Relaxed structures: Fm-3m PbS(110) on Fd-3m Ge(110)

1 cell of PbS(110) on 1 of Ge(110), with [1-10] along [1-10]; the film is strained by −4.8% and −4.8% in the plane and +4.5% along its normal. The learned potential PET-MAD placed the film on the substrate, for up to three pairs of terminations. DFT then relaxed up to 6 Å on each side of the interface, with the rest of the substrate held and the rest of the film rigid, and the same atoms of each slab alone.

The interface (22 Ge, 2 H, 11 Pb and 11 S atoms), relaxed in r2SCAN+rVV10:
46
Lattice="4.0008 0 0 0 5.658 0 0 0 60.48" pbc="T T F"
H 0.011 1.942 7.535
H 2.002 5.136 7.532
Ge 0.004 2.852 8.777
Ge 2.004 4.229 8.777
Ge 2.004 0.001 10.749
Ge 0.004 1.418 10.748
Ge 0.002 2.829 12.751
Ge 2.003 4.246 12.751
Ge 2 0 14.752
Ge 0 1.415 14.752
Ge 0 2.829 16.752
Ge 2 4.244 16.752
Ge 2 0 18.753
Ge 0 1.415 18.753
Ge 0 2.829 20.753
Ge 2 4.244 20.753
Ge 2 0 22.753
Ge 0 1.415 22.753
Ge 0 2.833 24.746
Ge 2.001 4.241 24.764
Ge 2.001 0.042 26.745
Ge 0 1.438 26.748
Ge 2.002 4.14 28.647
Ge 0.001 2.676 28.843
S 2.003 4.881 30.893
Pb 2.003 1.953 31.066
Pb 0.003 4.756 33.143
S 0.003 1.941 33.278
S 2.003 4.772 35.337
Pb 2.003 1.932 35.391
S 0.002 1.937 37.577
Pb 0.002 4.766 37.577
Pb 2.003 1.937 39.773
S 2.003 4.766 39.773
S 0.002 1.937 41.969
Pb 0.002 4.766 41.969
Pb 2.003 1.937 44.165
S 2.003 4.766 44.165
S 0.002 1.937 46.36
Pb 0.002 4.766 46.36
S 2.004 4.774 48.416
Pb 2.001 1.943 48.472
Pb 0.005 4.77 50.85
S 4 1.941 50.995
S 2.008 4.773 52.757
Pb 2.002 1.935 52.907

The strained slab of Fm-3m PbS(110) alone (11 Pb and 11 S atoms), relaxed in r2SCAN+rVV10:
22
Lattice="4.0008 0 0 0 5.658 0 0 0 35.84" pbc="T T F"
Pb 1.998 1.92 6.982
S 2.005 4.766 7.131
S 3.999 1.93 8.893
Pb 0.004 4.756 9.037
Pb 2.003 1.935 11.421
S 2.003 4.767 11.464
S 0.002 1.929 13.528
Pb 0.002 4.758 13.528
Pb 2.002 1.929 15.724
S 2.002 4.758 15.724
S 0.002 1.929 17.92
Pb 0.002 4.758 17.92
Pb 2.002 1.929 20.116
S 2.002 4.758 20.116
S 0.002 1.929 22.311
Pb 0.002 4.758 22.311
Pb 2.001 1.934 24.423
S 2.003 4.766 24.367
Pb 0.005 4.762 26.801
S 4 1.933 26.946
S 2.008 4.765 28.708
Pb 2.002 1.927 28.858
